Relaxed surfaces of RhIn3O6 (Ia-3)

Miller indices refer to the conventional cell with roughly a = 10.0 Å. A slab's termination, or an adsorbate's site, needn't be the most stable one. Unless it was free, the lattice is the bulk crystal's, which may come from another functional.

A (111) slab (48 In, 96 O and 16 Rh atoms), relaxed in r2SCAN:
160
Lattice="14.1387 0 0 7.0693 12.2445 0 0 0 24.9785" pbc="T T F"
O 14.177 1.837 7.184
O 8.641 11.293 7.184
O 19.598 11.359 7.184
O 3.619 1.812 7.467
O 10.76 2.229 7.467
O 6.829 8.204 7.467
O 6.883 1.991 7.585
O 12.162 4.945 7.622
O 8.973 4.966 7.585
O 5.352 5.288 7.585
O 17.914 8.06 7.622
O 12.34 11.484 7.622
In 8.832 2.859 7.944
In 5.129 3.166 7.944
In 7.247 6.22 7.944
In 10.944 0.192 8.058
In 1.763 2.67 8.058
In 8.5 9.382 8.058
Rh 0 0 8.169
Rh 7.052 0.014 8.201
In 12.627 2.928 8.207
Rh 3.556 6.13 8.201
Rh 10.6 6.1 8.201
In 19.428 9.471 8.207
In 10.361 12.089 8.207
In 13.82 5.912 8.452
In 16.247 9.013 8.452
In 12.348 9.564 8.452
O 15.727 6.865 8.568
O 12.22 7.436 8.568
O 14.468 10.188 8.568
O 8.922 0.709 8.699
O 3.222 4.163 8.699
O 9.064 7.373 8.699
O 14.471 3.955 9.047
O 10.328 9.98 9.047
O 17.617 10.555 9.047
O 1.584 0.862 9.187
O 12.6 0.941 9.187
O 7.024 10.442 9.187
O 5.538 3.12 10.047
O 8.668 3.236 10.047
O 7.002 5.888 10.047
O 6.8 0.077 10.152
O 10.672 5.851 10.152
O 3.736 6.317 10.152
O 12.297 3.404 10.472
O 19.181 8.948 10.472
O 10.938 12.137 10.472
O 13.847 6.109 10.602
O 16.063 8.937 10.602
O 12.506 9.443 10.602
In 8.643 1.164 10.815
In 3.755 4.177 10.815
In 8.809 6.903 10.815
In 15.867 6.839 10.886
In 12.128 7.329 10.886
In 14.422 10.321 10.886
Rh 7.069 4.081 11.032
Rh 14.139 4.08 11.073
Rh 10.603 10.204 11.073
Rh 17.674 10.205 11.073
In 2.026 0.83 11.233
In 5.292 1.274 11.201
In 12.407 1.339 11.233
In 10.39 3.946 11.201
In 5.527 7.025 11.201
In 6.775 10.075 11.233
O 14.436 2.097 11.549
O 8.737 10.938 11.549
O 19.243 11.454 11.549
O 16.021 4.809 11.642
O 10.293 8.21 11.642
O 16.102 11.47 11.642
O 10.362 1.846 11.848
O 3.487 2.348 11.848
O 7.359 8.051 11.848
O 7.119 2.219 11.995
O 5.431 4.969 11.995
O 8.657 5.056 11.995
O 12.551 7.188 12.983
O 15.777 7.275 12.983
O 14.089 10.025 12.983
O 13.849 4.194 13.131
O 17.721 9.897 13.131
O 10.846 10.398 13.131
O 5.106 0.775 13.337
O 10.915 4.034 13.337
O 5.188 7.435 13.337
O 1.965 0.791 13.43
O 12.471 1.306 13.43
O 6.772 10.147 13.43
In 14.433 2.169 13.746
In 8.801 10.905 13.746
In 19.182 11.414 13.746
In 15.681 5.22 13.777
In 10.819 8.298 13.777
In 15.916 10.971 13.777
Rh 3.534 2.04 13.905
Rh 10.605 2.04 13.905
Rh 7.069 8.164 13.905
Rh 14.139 8.163 13.947
In 6.786 1.923 14.092
In 9.08 4.916 14.092
In 5.341 5.406 14.092
In 12.399 5.341 14.164
In 17.453 8.067 14.164
In 12.565 11.081 14.164
O 8.702 2.802 14.376
O 5.145 3.307 14.376
O 7.361 6.136 14.376
O 10.27 0.107 14.507
O 2.027 3.297 14.507
O 8.911 8.841 14.507
O 17.472 5.927 14.827
O 10.536 6.394 14.827
O 14.408 12.168 14.827
O 14.206 6.356 14.931
O 12.54 9.008 14.931
O 15.67 9.125 14.931
O 14.184 1.803 15.791
O 8.608 11.304 15.791
O 19.624 11.383 15.791
O 3.591 1.69 15.932
O 10.88 2.265 15.932
O 6.737 8.29 15.932
O 12.144 4.872 16.28
O 17.986 8.081 16.28
O 12.286 11.536 16.28
O 6.74 2.057 16.411
O 8.988 4.809 16.411
O 5.481 5.379 16.411
In 8.86 2.68 16.526
In 4.961 3.232 16.526
In 7.388 6.333 16.526
Rh 0 0 16.809
In 10.847 0.155 16.771
In 1.78 2.773 16.771
Rh 10.608 6.144 16.777
Rh 17.652 6.114 16.777
In 8.581 9.316 16.771
Rh 14.156 12.23 16.777
In 12.708 2.862 16.921
In 19.445 9.574 16.921
In 10.264 12.053 16.921
In 13.961 6.025 17.034
In 16.079 9.078 17.034
In 12.376 9.386 17.034
O 8.868 0.761 17.357
O 3.294 4.184 17.357
O 15.856 6.957 17.393
O 9.046 7.299 17.357
O 12.235 7.279 17.393
O 14.325 10.254 17.393
O 14.379 4.04 17.511
O 10.448 10.016 17.511
O 17.589 10.433 17.511
O 1.61 0.885 17.794
O 12.567 0.952 17.794
O 7.031 10.408 17.794

A (110) slab (24 In, 48 O and 8 Rh atoms), relaxed in r2SCAN with the first 34 atoms held:
80
Lattice="8.6581 0 0 -2.886 8.163 0 0 0 27.256" pbc="T T F"
Rh 1.443 2.041 11.011
O 6.38 5.797 10.962
Rh 4.329 6.122 11.011
O 2.279 6.448 11.06
In -1.248 3.944 11.249
O 2.013 0.067 11.317
O -0.608 1.835 11.268
In 1.638 4.964 12.54
O 3.839 4.899 12.616
O 4.899 7.374 12.567
O 4.899 0.721 12.684
In 4.135 2.786 12.778
In -1.638 6.867 12.778
O 1.933 2.819 12.873
O 6.225 3.212 12.941
In 7.021 1.158 13.017
O -0.453 5.037 12.99
O -0.608 8.043 14.239
O 1.933 6.161 14.289
In 4.135 6.26 14.307
Rh 4.329 0 14.546
O -0.453 2.257 14.496
Rh -1.443 4.081 14.546
O 6.225 5.906 14.595
In 1.638 1.903 14.784
O 3.839 2.002 14.803
O 6.38 0.12 14.852
O 6.225 3.126 16.101
In -1.248 7.005 16.075
O -0.453 4.951 16.151
O 3.839 5.344 16.218
In 7.41 1.296 16.313
In 1.638 5.377 16.313
O 0.873 7.442 16.408
O 5.251 3.987 7.188
O 7.776 2.134 7.257
O 3.218 1.761 7.438
In 1.229 2.328 7.451
O 2.585 6.547 7.48
Rh 4.322 0 7.61
Rh 7.209 4.088 7.639
O 0.605 4.286 7.719
In 4.589 5.941 7.769
O -1.94 6.064 7.761
In 4.421 2.93 8.843
O 5.267 0.916 9.036
O 0.489 7.215 9.023
In 1.683 5.375 9.149
O 0.964 1.229 9.212
In 7.419 1.281 9.206
O 6.597 3.324 9.355
O 4.806 7.364 9.446
O 3.752 4.858 9.476
In -1.652 7.26 9.462
O 3.497 2.24 10.719
O 0.874 4.021 10.678
In 4.127 0.139 10.812
In 4.126 3.204 16.531
O 1.937 3.271 16.485
O 0.873 0.807 16.555
O 6.34 6.295 17.743
O 3.733 8.066 17.759
In 6.998 4.201 17.852
O 3.445 1.67 18.003
Rh 1.406 2.034 18.118
O -0.611 2.368 18.142
Rh 4.335 6.115 18.085
O 2.308 5.896 18.331
O 4.88 4.156 18.431
In 1.638 8.021 18.402
O 0.899 0.8 19.633
In 7.454 0.782 19.563
In 4.037 2.758 19.73
In -1.67 6.878 19.718
O 2.034 3.268 19.808
O -0.99 4.799 19.775
In 1.049 5.078 19.785
O 4.836 6.821 19.946
O 0.439 7.104 19.904
O 5.454 1.298 19.962
